Relaxed structures from a DFT study of a free-standing (011) film of 5 cation layers cut from non-polar orthorhombic (Pbcn) ZrO2; indexed on a 5.0 × 5.6 × 5.2 Å cell, bare

They can include metastable forms, forms that only their symmetry keeps from distorting, and reference structures, such as a clean host or a free molecule. Many lattices were held, and may come from another functional. Learned potentials proposed many of the starting structures, and made any amorphous part.

A film (20 O and 10 Zr atoms), relaxed in r2SCAN+rVV10:
30
Lattice="5.0287 0 0 0 7.6415 0 0 0 23.4" pbc="T T F"
O 1.051 2.096 6.998
O 3.888 4.855 7.356
Zr 2.505 3.409 7.452
O 0.979 6.961 8.037
Zr 0.234 1.066 8.529
O 3.551 2.367 8.7
Zr 4.915 5.562 8.916
O 1.45 4.053 8.979
O 3.837 7.287 9.425
O 1.34 1.377 10.159
Zr 2.558 3.202 10.609
O 3.891 4.684 10.588
O 1.115 6.039 10.842
Zr 2.542 7.456 10.98
O 3.646 1.668 11.411
O 1.133 3.452 11.99
Zr 0.028 5.305 12.422
O 3.631 6.723 12.557
O 1.378 0.436 12.813
Zr 0.045 1.916 12.79
O 3.856 3.743 13.242
O 1.325 5.475 13.975
O 3.967 1.066 14.421
Zr 2.402 7.199 14.486
O 1.038 2.752 14.7
Zr 2.749 4.054 14.871
O 3.495 5.8 15.363
Zr 5.021 1.711 15.948
O 1.378 0.267 16.047
O 3.567 3.024 16.402

A film (20 O and 10 Zr atoms), relaxed in r2SCAN+rVV10:
30
Lattice="5.0287 0 0 0 7.6415 0 0 0 22.4" pbc="T T F"
O 0.771 7.304 6.979
O 3.448 2.636 7.18
O 1.037 4.005 7.518
Zr 4.682 1.23 7.72
Zr 5.014 5.659 7.784
O 3.488 7.231 7.928
Zr 2.408 3.328 8.799
O 1.16 1.527 9.073
O 3.706 4.802 9.214
O 0.924 6.069 9.508
Zr 2.343 7.503 9.548
O 3.691 1.668 9.654
O 1.13 3.641 10.581
O 3.615 6.841 10.971
Zr 0.12 2.013 11.18
Zr 4.848 5.204 11.198
O 1.344 0.369 11.39
O 3.837 3.574 11.795
O 1.278 5.546 12.717
Zr 2.617 7.354 12.808
O 4.049 1.136 12.872
O 1.266 2.412 13.158
O 3.809 5.694 13.302
Zr 2.564 3.889 13.576
O 1.489 7.625 14.439
Zr 4.989 1.554 14.594
Zr 0.29 5.99 14.656
O 3.932 3.206 14.855
O 1.52 4.579 15.194
O 4.221 7.555 15.421
